Relaxed point defects in In2WO6 (P212121)

Each is one defect in a periodic cell, named by the atoms that it adds and removes. Nearby atoms may have rearranged, and its site needn't be the most stable one. Unless it was free, the lattice is the bulk crystal's, which may come from another functional.

In in place of one O atom (In33O95W16, charge -1), loosely relaxed in r2SCAN:
144
Lattice="9.6609 0 0 4.8304 -8.9219 0 0 0 -20.5361" pbc="T T T"
O 6.017 -4.907 -20.472
O 10.941 -4.705 -20.244
O 6.077 -7.663 -20.111
O 10.641 -7.624 -20.139
In 6.704 -1.728 -20.006
O 1.036 -1.462 -19.991
W 4.909 -8.904 -19.294
W 9.423 -8.808 -19.186
In 7.241 -6.194 -19.161
In 4.739 -3.473 -19.211
In 9.711 -3.313 -19.205
In 12.002 -6.423 -19.142
O 8.469 -1.457 -18.677
O 3.689 -1.407 -18.63
O 13.443 -7.658 -18.265
O 3.438 -4.741 -18.218
O 8.293 -4.553 -18.209
O 8.554 -7.524 -18.137
O 5.884 -8.77 -17.634
O 10.664 -8.658 -17.592
O 11.001 -3.075 -17.508
O 6.145 -5.763 -17.373
O 10.941 -5.805 -17.371
O 6.148 -2.998 -17.31
In 2.408 -1.287 -16.945
In 7.237 -1.139 -16.925
W 12.06 -4.451 -16.621
W 7.245 -4.329 -16.593
In 4.842 -7.197 -16.404
In 9.644 -7.195 -16.271
O 3.501 -2.957 -16.064
O 8.368 -2.875 -16.022
O 3.502 -5.681 -15.663
O 8.302 -8.843 -15.646
O 13.165 -8.752 -15.631
O 8.339 -5.613 -15.611
O 10.967 -4.382 -15.051
O 6.136 -4.355 -15.009
O 1.305 -1.238 -15.03
O 6.15 -1.184 -15.001
O 6.135 -7.409 -14.707
O 10.982 -7.383 -14.619
In 4.819 -2.757 -14.392
In 9.656 -2.784 -14.353
W 7.197 -8.866 -14.1
W 12.064 -8.849 -14.06
In 7.231 -5.721 -13.752
In 12.067 -5.709 -13.725
O 3.517 -1.358 -13.372
O 8.362 -1.338 -13.352
O 8.301 -7.532 -13.212
O 13.149 -7.511 -13.171
O 3.738 -4.254 -13.069
O 8.552 -4.25 -13.043
O 5.875 -3.184 -12.478
O 10.717 -3.211 -12.485
O 1.308 -0.184 -12.516
O 6.16 -0.17 -12.491
O 5.855 -5.935 -12.167
O 10.677 -5.939 -12.157
In 2.431 -1.895 -11.638
In 7.26 -1.882 -11.628
In 4.822 -7.76 -11.503
In 9.64 -7.758 -11.529
W 4.827 -4.485 -11.502
W 9.635 -4.499 -11.483
O 3.729 -5.858 -10.771
O 8.553 -5.865 -10.758
O 3.745 -3.148 -10.619
O 8.568 -3.138 -10.623
O 3.525 -0.205 -10.558
O 8.375 -0.22 -10.524
O 5.951 -4.24 -9.977
O 10.776 -4.219 -9.985
O 1.339 -1.313 -9.897
O 6.178 -1.327 -9.884
O 6.137 -7.497 -9.76
O 10.969 -7.514 -9.767
W 7.222 -8.867 -9.054
W 12.048 -8.87 -9.033
In 7.235 -5.599 -8.996
In 12.086 -5.585 -9.043
In 4.857 -2.58 -8.885
In 9.65 -2.544 -8.9
O 8.271 -7.417 -8.38
O 13.084 -7.405 -8.365
O 3.491 -1.237 -8.071
O 3.73 -4.259 -7.972
O 8.562 -4.256 -8.007
O 8.318 -1.218 -8.015
O 1.334 -0.177 -7.469
O 6.155 -0.199 -7.467
O 10.732 -5.818 -7.374
O 5.882 -5.838 -7.308
O 10.772 -3.089 -7.181
O 5.927 -3.08 -7.124
In 4.796 -7.654 -6.809
In 9.67 -7.628 -6.841
W 9.658 -4.506 -6.45
W 4.8 -4.507 -6.4
In 2.45 -1.713 -6.236
In 7.272 -1.666 -6.12
O 8.56 -5.954 -5.878
O 3.753 -5.971 -5.775
O 3.72 -0.073 -5.557
O 8.615 -3.235 -5.489
O 8.624 -0.072 -5.474
O 3.731 -3.236 -5.449
O 10.724 -7.696 -4.973
O 5.957 -7.681 -4.902
O 10.783 -4.616 -4.903
O 5.937 -4.518 -4.869
O 1.221 -1.518 -4.52
O 5.918 -1.504 -4.474
In 7.263 -6.104 -4.209
In 12.065 -6.264 -4.104
W 4.752 -0.04 -3.981
W 0.171 -0.055 -3.945
In 9.775 -3.277 -3.574
In 4.829 -3.221 -3.51
O 8.683 -1.47 -3.259
O 8.491 -7.58 -3.234
O 13.411 -7.688 -3.076
O 3.785 -1.377 -3.015
O 8.354 -4.655 -2.879
O 3.481 -4.688 -2.842
O 10.746 -8.487 -2.542
O 6.206 -5.81 -2.399
O 5.935 -8.804 -2.3
O 10.946 -5.703 -2.297
O 6.23 -3.058 -1.969
O 11.002 -2.996 -1.926
In 7.413 -0.783 -1.798
In 9.61 -7.092 -1.419
In 4.936 -6.99 -1.343
W 7.259 -4.462 -1.324
In 2.402 -1.244 -1.265
W 12.06 -4.491 -1.24
O 3.449 -3.105 -0.572
O 8.657 -8.912 -0.407
O 3.426 -5.864 -0.402
O 8.283 -5.922 -0.444
O 8.253 -3.252 -0.308
O 13.497 -8.55 -0.215

In in place of one O atom (In33O95W16, charge +2, atomic moments summing to 0.8 μB), loosely relaxed in r2SCAN:
144
Lattice="9.6609 0 0 4.8304 -8.9219 0 0 0 -20.5361" pbc="T T T"
O 6.111 -4.669 -20.285
O 10.918 -4.659 -20.276
O 5.935 -7.606 -20.156
O 10.782 -7.598 -20.142
O 1.088 -1.427 -19.958
O 5.965 -1.393 -20.041
In 4.853 -3.307 -19.252
W 4.905 -0.052 -19.272
W 9.637 -0.021 -19.28
In 12.067 -6.297 -19.161
In 9.688 -3.296 -19.206
In 7.26 -6.364 -19.148
O 3.826 -1.487 -18.63
O 8.615 -1.474 -18.626
O 8.638 -7.67 -18.3
O 13.429 -7.652 -18.32
O 8.343 -4.659 -18.272
O 3.516 -4.642 -18.256
O 10.777 -8.751 -17.701
O 5.915 -8.73 -17.716
O 6.194 -3.094 -17.571
O 11.029 -3.072 -17.539
O 6.154 -5.836 -17.409
O 10.996 -5.821 -17.39
In 2.45 -1.251 -17.047
In 7.271 -1.296 -17.015
W 2.458 -4.409 -16.661
W 7.271 -4.434 -16.677
In 4.838 -7.245 -16.41
In 9.667 -7.239 -16.41
O 8.364 -2.971 -16.103
O 3.535 -2.948 -16.088
O 8.345 -8.831 -15.717
O 13.175 -8.832 -15.732
O 3.535 -5.683 -15.717
O 8.344 -5.693 -15.727
O 6.169 -4.366 -15.116
O 11.011 -4.362 -15.101
O 1.341 -1.236 -15.115
O 6.169 -1.242 -15.116
O 6.151 -7.434 -14.736
O 10.994 -7.423 -14.745
In 4.851 -2.782 -14.411
In 9.677 -2.78 -14.435
W 7.232 -8.898 -14.152
W 12.073 -8.889 -14.167
In 7.224 -5.754 -13.807
In 12.087 -5.741 -13.805
O 3.537 -1.382 -13.421
O 8.365 -1.378 -13.44
O 8.325 -7.555 -13.278
O 13.151 -7.561 -13.274
O 3.734 -4.267 -13.091
O 8.563 -4.291 -13.133
O 1.353 -0.223 -12.568
O 6.162 -0.231 -12.6
O 5.899 -3.234 -12.516
O 10.698 -3.212 -12.529
O 5.864 -5.967 -12.21
O 10.709 -5.934 -12.223
In 2.461 -1.962 -11.694
In 7.27 -1.895 -11.686
In 4.836 -7.801 -11.589
In 9.698 -7.784 -11.626
W 9.628 -4.514 -11.574
W 4.83 -4.515 -11.531
O 3.745 -5.907 -10.833
O 8.58 -5.922 -10.843
O 8.551 -3.186 -10.664
O 3.788 -3.165 -10.611
O 3.56 -0.223 -10.597
O 8.379 -0.23 -10.595
O 5.959 -4.31 -9.997
O 10.739 -4.261 -10.014
O 10.997 -7.567 -9.883
O 1.354 -1.388 -9.926
O 6.179 -1.366 -9.905
O 6.137 -7.579 -9.78
In 11.973 -5.76 -9.23
In 7.273 -5.702 -9.143
W 2.435 -0.038 -9.138
W 7.26 -0.03 -9.065
In 9.652 -2.624 -8.927
In 4.904 -2.651 -8.839
O 8.191 -7.465 -8.337
O 13.072 -7.46 -8.342
O 3.49 -1.29 -8.07
O 8.28 -1.272 -8.058
O 3.505 -4.371 -7.999
O 8.447 -4.271 -7.935
O 1.332 -0.273 -7.501
O 6.05 -0.093 -7.544
O 10.671 -5.866 -7.388
O 5.781 -5.736 -7.356
O 10.759 -3.126 -7.148
In 4.968 -7.661 -6.902
In 6.947 -3.271 -6.802
In 9.52 -7.657 -6.749
W 4.41 -4.661 -6.453
W 9.85 -4.565 -6.322
In 2.382 -1.629 -6.208
O 8.614 -5.976 -5.78
In 7.032 -0.755 -5.759
O 3.591 -6.062 -5.699
O 3.745 -3.192 -5.552
O 13.629 -8.792 -5.437
O 8.628 -3.38 -5.425
O 3.724 -0.137 -5.393
O 5.898 -4.496 -5.045
O 10.822 -7.884 -4.919
O 6.065 -7.633 -4.845
O 10.869 -4.611 -4.808
O 1.145 -1.495 -4.468
O 5.816 -1.547 -4.236
In 7.257 -6.002 -4.136
In 11.973 -6.361 -3.934
W 5.054 -8.869 -3.811
W 4.628 -0.118 -3.725
In 4.943 -3.355 -3.478
In 9.67 -3.114 -3.498
O 8.585 -7.478 -3.153
O 13.519 -7.524 -3.081
O 8.646 -1.262 -3.039
O 3.408 -4.603 -2.867
O 3.667 -1.404 -2.87
O 8.323 -4.553 -2.828
O 6.096 -5.521 -2.35
O 6.079 -8.658 -2.271
O 10.741 -8.639 -2.319
O 10.948 -5.688 -2.218
O 6.221 -2.887 -1.878
O 11.023 -2.919 -1.892
In 9.654 -7.028 -1.302
In 4.916 -6.924 -1.322
In 7.254 -1.057 -1.323
W 2.407 -4.374 -1.236
W 7.288 -4.332 -1.2
In 2.392 -1.151 -1.071
O 3.505 -3.053 -0.482
O 8.36 -3.013 -0.5
O 3.461 -5.754 -0.414
O 8.241 -5.796 -0.438
O 8.581 -8.693 -0.266
O 13.426 -8.695 -0.317

In in place of one O atom (In33O95W16, charge +4, atomic moments summing to 0.7 μB), loosely relaxed in r2SCAN:
144
Lattice="9.6609 0 0 4.8304 -8.9219 0 0 0 -20.5361" pbc="T T T"
O 10.974 -4.838 -20.265
O 6.126 -4.341 -20.234
O 10.658 -7.738 -20.119
O 5.86 -7.545 -20.146
O 1.1 -1.43 -20.012
In 6.968 -2.236 -19.734
W 0.069 -0.026 -19.33
In 7.056 -6.062 -19.238
In 9.86 -3.385 -19.248
W 9.373 -8.735 -19.12
In 12.009 -6.473 -19.134
In 4.479 -3.505 -19.091
O 8.604 -1.556 -18.582
O 3.831 -1.47 -18.624
O 13.39 -7.8 -18.278
O 8.398 -7.499 -18.281
O 8.328 -4.558 -18.258
O 3.452 -4.935 -18.138
O 6.218 -2.941 -17.754
O 5.906 -8.832 -17.727
O 10.664 -8.786 -17.739
O 11.122 -3.156 -17.584
O 6.111 -5.749 -17.398
O 10.912 -5.928 -17.315
In 2.406 -1.346 -16.915
In 7.299 -1.178 -16.871
W 7.338 -4.414 -16.614
W 12.037 -4.54 -16.524
In 4.83 -7.24 -16.418
In 9.666 -7.292 -16.209
O 3.507 -3.041 -16.075
O 8.357 -2.931 -16.056
O 8.299 -8.823 -15.731
O 8.334 -5.667 -15.723
O 13.165 -8.759 -15.628
O 3.495 -5.73 -15.614
O 6.149 -4.273 -15.168
O 10.926 -4.396 -15.052
O 1.287 -1.214 -15.067
O 6.138 -1.171 -15.058
O 6.166 -7.358 -14.761
O 10.995 -7.368 -14.614
In 4.816 -2.727 -14.374
In 9.649 -2.745 -14.312
W 7.177 -8.843 -14.075
W 12.063 -8.855 -14.018
In 7.169 -5.684 -13.728
In 12.075 -5.719 -13.633
O 8.321 -1.361 -13.359
O 3.484 -1.332 -13.412
O 8.299 -7.516 -13.278
O 13.143 -7.549 -13.161
O 8.576 -4.29 -13.111
O 3.74 -4.234 -13.09
O 1.284 -0.147 -12.56
O 5.902 -3.225 -12.522
O 10.711 -3.209 -12.491
O 6.114 -0.194 -12.519
O 5.817 -5.959 -12.174
O 10.667 -5.96 -12.13
In 2.426 -1.9 -11.635
In 7.222 -1.896 -11.598
In 9.623 -7.753 -11.512
W 4.815 -4.482 -11.491
W 9.619 -4.501 -11.475
In 4.801 -7.756 -11.437
O 8.521 -5.865 -10.791
O 3.702 -5.846 -10.795
O 8.555 -3.154 -10.636
O 3.761 -3.135 -10.63
O 3.497 -0.201 -10.591
O 8.354 -0.239 -10.523
O 5.946 -4.251 -9.982
O 10.762 -4.233 -9.989
O 1.342 -1.307 -9.899
O 6.169 -1.328 -9.856
O 6.129 -7.495 -9.725
O 10.958 -7.527 -9.744
W 7.234 -8.868 -9.05
W 12.04 -8.872 -9.014
In 7.238 -5.613 -9.002
In 12.073 -5.597 -9.039
In 4.87 -2.601 -8.873
In 9.646 -2.527 -8.911
O 8.289 -7.423 -8.395
O 13.098 -7.405 -8.385
O 3.527 -1.229 -8.077
O 8.577 -4.271 -8
O 8.325 -1.22 -7.994
O 3.747 -4.281 -7.938
O 1.367 -0.183 -7.443
O 6.185 -0.188 -7.407
O 5.931 -5.836 -7.26
O 10.76 -5.845 -7.338
O 10.792 -3.109 -7.191
O 5.942 -3.096 -7.085
In 4.815 -7.66 -6.851
In 9.669 -7.647 -6.836
W 9.679 -4.511 -6.486
W 4.824 -4.517 -6.398
In 2.503 -1.76 -6.281
In 7.292 -1.693 -6.116
O 8.609 -5.985 -5.87
O 3.804 -6.006 -5.763
O 8.65 -3.256 -5.464
O 3.703 -0.09 -5.493
O 3.762 -3.252 -5.407
O 8.673 -0.095 -5.445
O 10.828 -4.641 -4.892
O 10.718 -7.705 -4.849
O 5.962 -7.619 -4.825
O 5.946 -4.529 -4.78
O 1.287 -1.496 -4.534
O 5.958 -1.436 -4.41
In 7.294 -6.064 -4.247
In 12.106 -6.234 -4.143
W 0.236 -0.078 -4.001
W 4.741 -0.004 -3.963
In 9.898 -3.266 -3.627
In 4.872 -3.16 -3.506
O 8.499 -7.504 -3.176
O 8.815 -1.52 -3.171
O 13.32 -7.773 -3.072
O 3.771 -1.377 -2.98
O 8.394 -4.584 -2.878
O 3.581 -4.705 -2.775
O 5.955 -8.745 -2.302
O 10.616 -8.619 -2.308
O 11.028 -5.755 -2.245
O 6.166 -5.625 -2.183
O 11.11 -3.046 -1.927
O 6.378 -2.806 -1.928
In 7.44 -0.751 -1.935
In 4.816 -7.074 -1.448
In 9.6 -7.038 -1.369
W 7.319 -4.37 -1.419
In 2.423 -1.23 -1.293
W 2.47 -4.521 -1.248
O 8.233 -5.778 -0.427
O 3.452 -3.104 -0.414
O 8.459 -3.138 -0.411
O 13.346 -8.857 -0.28
O 3.53 -5.864 -0.341
O 8.515 -8.802 -0.248

In in place of one W atom (In33O96W15, charge -3), loosely relaxed in r2SCAN:
144
Lattice="9.6609 0 0 4.8304 -8.9219 0 0 0 -20.5361" pbc="T T T"
O 10.902 -7.576 -20.338
O 6.147 -4.694 -20.282
O 10.99 -4.602 -20.241
O 5.912 -7.575 -20.122
O 6.091 -1.622 -20.023
O 1.119 -1.406 -20.002
In 9.683 -3.272 -19.263
In 4.89 -3.245 -19.324
W 0.052 -0.034 -19.276
In 4.868 -0.04 -19.306
In 7.341 -6.388 -19.18
In 12.008 -6.419 -19.126
O 3.715 -1.671 -18.671
O 8.648 -1.481 -18.616
O 13.476 -7.644 -18.301
O 3.526 -4.656 -18.241
O 8.351 -4.605 -18.243
O 8.443 -7.692 -18.097
O 5.88 -8.769 -17.647
O 10.908 -8.576 -17.571
O 6.161 -3.098 -17.484
O 11.018 -3.039 -17.525
O 6.175 -5.814 -17.397
O 10.955 -5.741 -17.404
In 2.575 -1.161 -17.1
In 7.215 -1.248 -17.087
W 2.452 -4.354 -16.727
W 7.268 -4.419 -16.683
In 9.68 -7.24 -16.452
In 4.82 -7.205 -16.421
O 8.326 -2.915 -16.071
O 3.521 -2.931 -16.039
O 13.185 -8.818 -15.658
O 3.5 -5.688 -15.711
O 8.363 -5.659 -15.682
O 8.39 -8.859 -15.602
O 6.17 -4.372 -15.064
O 11.011 -4.346 -15.086
O 1.337 -1.24 -15.086
O 6.159 -1.251 -15.045
O 6.15 -7.439 -14.744
O 10.962 -7.436 -14.699
In 4.833 -2.804 -14.382
In 9.659 -2.803 -14.424
W 12.057 -8.894 -14.164
W 7.207 -8.917 -14.147
In 7.231 -5.755 -13.801
In 12.052 -5.737 -13.828
O 3.507 -1.392 -13.365
O 8.361 -1.376 -13.391
O 8.271 -7.548 -13.199
O 13.121 -7.539 -13.213
O 3.73 -4.299 -13.07
O 8.555 -4.293 -13.076
O 5.873 -3.211 -12.478
O 10.695 -3.205 -12.493
O 1.309 -0.205 -12.535
O 6.162 -0.198 -12.528
O 5.846 -5.952 -12.193
O 10.68 -5.944 -12.199
In 7.252 -1.874 -11.651
In 4.811 -7.78 -11.558
In 9.651 -7.785 -11.567
In 2.406 -1.887 -11.632
W 4.805 -4.518 -11.506
W 9.635 -4.514 -11.518
O 8.562 -5.872 -10.754
O 3.728 -5.876 -10.749
O 3.734 -3.151 -10.641
O 8.563 -3.146 -10.647
O 3.532 -0.208 -10.529
O 8.368 -0.209 -10.528
O 5.936 -4.257 -9.98
O 10.768 -4.246 -9.987
O 1.328 -1.326 -9.876
O 6.174 -1.335 -9.878
O 6.14 -7.515 -9.778
O 10.974 -7.514 -9.779
W 7.214 -8.871 -9.032
W 12.047 -8.87 -9.033
In 7.228 -5.608 -8.995
In 12.054 -5.607 -8.999
In 4.822 -2.582 -8.898
In 9.646 -2.588 -8.9
O 8.255 -7.425 -8.339
O 13.079 -7.428 -8.325
O 3.712 -4.269 -7.985
O 8.537 -4.259 -7.976
O 3.458 -1.254 -8.043
O 8.303 -1.242 -8.03
O 6.136 -0.178 -7.467
O 1.315 -0.162 -7.449
O 5.861 -5.842 -7.307
O 10.691 -5.825 -7.312
O 5.911 -3.094 -7.14
O 10.734 -3.077 -7.132
In 4.789 -7.657 -6.722
In 9.632 -7.645 -6.75
W 4.787 -4.499 -6.4
W 9.617 -4.49 -6.387
In 7.245 -1.663 -6.153
In 2.408 -1.656 -6.141
O 3.704 -5.957 -5.809
O 8.536 -5.95 -5.812
O 3.715 -3.234 -5.464
O 3.746 -0.098 -5.484
O 8.553 -3.225 -5.443
O 8.56 -0.096 -5.435
O 10.777 -7.701 -4.884
O 5.906 -7.697 -4.831
O 5.897 -4.572 -4.849
O 10.731 -4.557 -4.848
O 1.065 -1.522 -4.487
O 5.902 -1.544 -4.533
In 7.221 -6.157 -4.115
In 12.052 -6.151 -4.112
W 4.865 -0.054 -3.876
W 9.662 -0.06 -3.823
In 4.837 -3.204 -3.503
In 9.68 -3.198 -3.476
O 8.61 -7.543 -3.215
O 13.396 -7.548 -3.133
O 3.764 -1.375 -3.048
O 8.58 -1.365 -2.957
O 3.486 -4.657 -2.878
O 8.317 -4.649 -2.869
O 10.809 -8.782 -2.388
O 5.932 -8.745 -2.32
O 10.985 -5.694 -2.254
O 6.214 -5.757 -2.23
O 6.254 -2.992 -1.974
O 11.068 -2.946 -1.932
In 9.64 -7.089 -1.357
In 4.836 -7.036 -1.35
W 2.428 -4.441 -1.229
W 7.282 -4.403 -1.233
In 2.473 -1.159 -1.223
In 7.205 -1.129 -1.142
O 3.566 -3.08 -0.637
O 8.44 -8.589 -0.46
O 8.4 -3.069 -0.543
O 3.49 -5.771 -0.386
O 8.381 -5.722 -0.378
O 13.46 -8.722 -0.299

In in place of one W atom (In33O96W15, charge -2, atomic moments summing to 0.8 μB), loosely relaxed in r2SCAN:
144
Lattice="9.6609 0 0 4.8304 -8.9219 0 0 0 -20.5361" pbc="T T T"
O 10.871 -7.56 -20.297
O 6.125 -4.673 -20.274
O 10.977 -4.612 -20.245
O 5.92 -7.591 -20.137
O 6.075 -1.588 -20.081
O 1.108 -1.416 -20.005
In 4.83 -3.312 -19.279
In 9.673 -3.277 -19.261
W 0.046 -0.039 -19.28
In 4.841 -0.001 -19.255
In 7.296 -6.347 -19.17
In 12.022 -6.408 -19.125
O 3.772 -1.667 -18.617
O 8.612 -1.478 -18.636
O 13.478 -7.654 -18.298
O 3.513 -4.684 -18.225
O 8.357 -4.613 -18.238
O 8.448 -7.65 -18.118
O 5.888 -8.783 -17.663
O 10.882 -8.607 -17.545
O 6.196 -3.09 -17.533
O 11.02 -3.053 -17.531
O 6.166 -5.813 -17.392
O 10.957 -5.764 -17.39
In 2.545 -1.204 -17.07
In 7.237 -1.239 -17.038
W 2.433 -4.38 -16.692
W 7.277 -4.413 -16.674
In 4.822 -7.212 -16.412
In 9.68 -7.248 -16.422
O 8.34 -2.919 -16.066
O 3.517 -2.951 -16.036
O 3.497 -5.695 -15.697
O 8.359 -5.665 -15.688
O 8.365 -8.855 -15.625
O 13.19 -8.817 -15.649
O 6.172 -4.359 -15.079
O 10.999 -4.354 -15.077
O 1.328 -1.238 -15.083
O 6.165 -1.247 -15.036
O 6.148 -7.43 -14.737
O 10.969 -7.43 -14.687
In 4.833 -2.793 -14.377
In 9.659 -2.795 -14.401
W 7.203 -8.908 -14.139
W 12.06 -8.889 -14.136
In 7.23 -5.747 -13.796
In 12.056 -5.737 -13.804
O 3.507 -1.383 -13.371
O 8.36 -1.373 -13.38
O 8.277 -7.548 -13.209
O 13.125 -7.542 -13.201
O 3.736 -4.293 -13.076
O 8.563 -4.293 -13.079
O 5.88 -3.213 -12.486
O 10.702 -3.207 -12.493
O 1.307 -0.202 -12.539
O 6.158 -0.198 -12.524
O 5.849 -5.953 -12.191
O 10.683 -5.947 -12.188
In 9.646 -7.782 -11.559
In 2.41 -1.886 -11.633
In 7.251 -1.88 -11.641
In 4.816 -7.779 -11.542
W 4.81 -4.516 -11.506
W 9.638 -4.515 -11.511
O 3.73 -5.874 -10.755
O 8.56 -5.873 -10.758
O 3.74 -3.149 -10.644
O 8.567 -3.148 -10.645
O 3.53 -0.21 -10.535
O 8.365 -0.213 -10.529
O 5.94 -4.252 -9.983
O 10.77 -4.244 -9.986
O 1.331 -1.323 -9.879
O 6.171 -1.332 -9.877
O 6.14 -7.511 -9.772
O 10.971 -7.512 -9.775
W 7.218 -8.871 -9.033
W 12.046 -8.869 -9.034
In 7.231 -5.607 -9.001
In 12.057 -5.606 -9.005
In 4.824 -2.582 -8.899
In 9.648 -2.58 -8.901
O 8.259 -7.423 -8.347
O 13.084 -7.424 -8.339
O 3.717 -4.27 -7.985
O 8.541 -4.259 -7.979
O 3.466 -1.249 -8.043
O 8.305 -1.24 -8.029
O 6.143 -0.175 -7.461
O 1.32 -0.165 -7.449
O 5.869 -5.84 -7.309
O 10.698 -5.825 -7.314
O 5.914 -3.094 -7.139
O 10.739 -3.078 -7.135
In 9.634 -7.643 -6.762
In 4.792 -7.654 -6.746
W 4.794 -4.502 -6.407
W 9.622 -4.492 -6.401
In 2.418 -1.665 -6.154
In 7.25 -1.667 -6.155
O 3.713 -5.963 -5.811
O 8.542 -5.953 -5.816
O 3.719 -3.238 -5.465
O 3.745 -0.094 -5.484
O 8.56 -3.227 -5.446
O 8.571 -0.093 -5.444
O 10.768 -7.696 -4.881
O 10.736 -4.562 -4.851
O 5.919 -7.688 -4.843
O 5.903 -4.57 -4.849
O 1.085 -1.516 -4.493
O 5.91 -1.532 -4.527
In 12.058 -6.151 -4.118
In 7.233 -6.144 -4.123
W 0.028 -0.047 -3.857
W 4.856 -0.049 -3.889
In 4.835 -3.204 -3.518
In 9.693 -3.201 -3.501
O 8.599 -7.541 -3.203
O 13.4 -7.557 -3.14
O 3.765 -1.377 -3.055
O 8.601 -1.375 -2.992
O 3.482 -4.653 -2.869
O 8.317 -4.629 -2.853
O 10.804 -8.762 -2.386
O 5.936 -8.741 -2.322
O 6.2 -5.737 -2.234
O 10.99 -5.706 -2.247
O 6.246 -2.976 -1.979
O 11.059 -2.959 -1.934
In 9.64 -7.09 -1.354
In 4.832 -7.041 -1.362
In 2.453 -1.18 -1.258
In 7.263 -1.112 -1.272
W 2.425 -4.448 -1.227
W 7.263 -4.399 -1.244
O 3.549 -3.08 -0.601
O 8.483 -8.666 -0.471
O 8.349 -3.039 -0.519
O 3.496 -5.773 -0.379
O 8.35 -5.729 -0.386
O 13.442 -8.718 -0.304
